Relaxed crystal structures

KGaI4 (P21/c), relaxed in HSEsol:
{"group": "P2_1/c", "cell": {"a": 8.273, "b": 7.893, "c": 16.105, "beta": 94.69}, "sites": [["K", "4e", 0.2449, -0.0122, 0.1393], ["Ga", "4e", 0.2507, 0.6318, 0.3596], ["I", "4e", 0.0697, 0.7423, 0.9646], ["I", "4e", 0.0822, 0.5907, 0.2213], ["I", "4e", 0.3577, 0.1525, 0.9143], ["I", "4e", 0.4804, 0.6633, 0.8363]]}

CsAlI4 (P21/c), relaxed in HSEsol:
{"group": "P2_1/c", "cell": {"a": 9.47, "b": 7.684, "c": 16.037, "beta": 89.47}, "sites": [["Cs", "4e", 0.2342, 0.0256, 0.1476], ["Al", "4e", 0.2576, 0.618, 0.3622], ["I", "4e", 0.0826, 0.7434, 0.9627], ["I", "4e", 0.1313, 0.5466, 0.2266], ["I", "4e", 0.3593, 0.1576, 0.9224], ["I", "4e", 0.4512, 0.6625, 0.8322]]}

CsAlI4 (P21/c), relaxed in HSE06:
{"group": "P2_1/c", "cell": {"a": 9.626, "b": 8.087, "c": 16.737, "beta": 90.31}, "sites": [["Cs", "4e", 0.2411, 0.0228, 0.1434], ["Al", "4e", 0.2531, 0.6288, 0.3617], ["I", "4e", 0.0837, 0.7469, 0.9615], ["I", "4e", 0.1244, 0.5692, 0.2309], ["I", "4e", 0.3542, 0.1388, 0.9164], ["I", "4e", 0.4452, 0.6618, 0.8351]]}

CsAlI4 (Pnma), relaxed in HSEsol:
{"group": "Pnma", "cell": {"a": 12.823, "b": 8.162, "c": 10.793}, "sites": [["Cs", "4c", 0.1854, 0.25, 0.1845], ["Al", "4c", 0.0693, 0.25, 0.6895], ["I", "4c", 0.9013, 0.25, 0.5696], ["I", "4c", 0.2301, 0.25, 0.5541], ["I", "8d", 0.0774, 1.0004, 0.8295]]}

TlAlI4 (P21/c), relaxed in HSEsol:
{"group": "P2_1/c", "cell": {"a": 8.028, "b": 7.888, "c": 15.953, "beta": 95.74}, "sites": [["Tl", "4e", 0.2476, -0.0143, 0.1378], ["Al", "4e", 0.2488, 0.6392, 0.3587], ["I", "4e", 0.0712, 0.7397, 0.9673], ["I", "4e", 0.0679, 0.6059, 0.2202], ["I", "4e", 0.3569, 0.1474, 0.9116], ["I", "4e", 0.4857, 0.6585, 0.836]]}

BaMgI4 (P21/c), relaxed in HSEsol:
{"group": "P2_1/c", "cell": {"a": 8.087, "b": 7.85, "c": 16.024, "beta": 94.55}, "sites": [["Ba", "4e", 0.2431, -0.0122, 0.1321], ["Mg", "4e", 0.257, 0.6304, 0.3564], ["I", "4e", 0.06, 0.7436, 0.971], ["I", "4e", 0.0418, 0.6191, 0.2178], ["I", "4e", 0.3748, 0.1654, 0.926], ["I", "4e", 0.5033, 0.6568, 0.818]]}

BaSrI4 (P212121), relaxed in HSEsol:
{"group": "P2_12_12_1", "cell": {"a": 15.469, "b": 8.347, "c": 8.011}, "sites": [["Sr", "4a", 0.1067, 0.4549, 0.2723], ["Ba", "4a", 0.8867, 0.5554, 0.7287], ["I", "4a", 0.193, 0.1099, 0.1746], ["I", "4a", 0.7939, 0.9066, 0.8558], ["I", "4a", 0.9645, 0.2712, 0.0087], ["I", "4a", 0.032, 0.7356, 1.0014]]}

RaSrI4 (P212121), relaxed in HSEsol:
{"group": "P2_12_12_1", "cell": {"a": 15.663, "b": 8.423, "c": 8.107}, "sites": [["Sr", "4a", 0.1047, 0.4589, 0.2709], ["Ra", "4a", 0.8834, 0.5594, 0.7296], ["I", "4a", 0.1876, 0.1118, 0.1847], ["I", "4a", 0.7903, 0.9138, 0.8675], ["I", "4a", 0.9641, 0.273, 0.0106], ["I", "4a", 0.0308, 0.7392, 0.0041]]}

CsAlI4 (I41/a), relaxed in HSEsol:
{"group": "I4_1/a", "origin": 2, "cell": {"a": 7.79, "c": 18.874}, "sites": [["Cs", "4b", 0, 0.25, 0.625], ["Al", "4a", 0, 0.25, 0.125], ["I", "16f", 0.2361, 0.1266, 0.0479]]}

CsAlI4 (P212121), relaxed in r2SCAN:
{"group": "P2_12_12_1", "cell": {"a": 12.628, "b": 12.745, "c": 7.701}, "sites": [["Cs", "4a", 0.1237, 0.2097, 0.6815], ["Al", "4a", 0.0344, 0.453, 0.2146], ["I", "4a", -0.0016, 0.4773, 0.5382], ["I", "4a", 0.1495, 0.2899, 0.176], ["I", "4a", 0.3584, 0.0696, 0.9468], ["I", "4a", 0.3716, 0.3899, 0.5795]]}

BaSrI4 (P21/m), relaxed in HSEsol:
{"group": "P2_1/m", "cell": {"a": 12.353, "b": 5.075, "c": 8.547, "beta": 90.55}, "sites": [["Sr", "2e", 0.1676, 0.25, 0.1304], ["Ba", "2e", 0.6735, 0.25, 0.3663], ["I", "2e", 0.3749, 0.25, 0.8911], ["I", "2e", 0.3889, 0.25, 0.3724], ["I", "2e", 0.8821, 0.25, 0.6336], ["I", "2e", 0.8949, 0.25, 0.1166]]}

CsAlI4 (P21/c), relaxed in HSEsol:
{"group": "P2_1/c", "cell": {"a": 7.301, "b": 18.44, "c": 8.364, "beta": 107.87}, "sites": [["Cs", "4e", 0.8211, 0.1297, 0.7031], ["Al", "4e", 0.1952, 0.1276, 0.2984], ["I", "4e", 0.2765, 0.0536, 0.0749], ["I", "4e", 0.2749, 0.0538, 0.5681], ["I", "4e", 0.8364, 0.1549, 0.2039], ["I", "4e", 0.3784, 0.2452, 0.3594]]}

CsAlI4 (Pnna), relaxed in HSEsol:
{"group": "Pnna", "cell": {"a": 8.666, "b": 11.603, "c": 11.457}, "sites": [["Cs", "4d", 0.6756, 0.25, 0.25], ["Al", "4c", 0.25, 0, 0.1852], ["I", "8e", 0.3252, 0.1709, 0.0604], ["I", "8e", 0.0222, 0.0448, 0.3175]]}
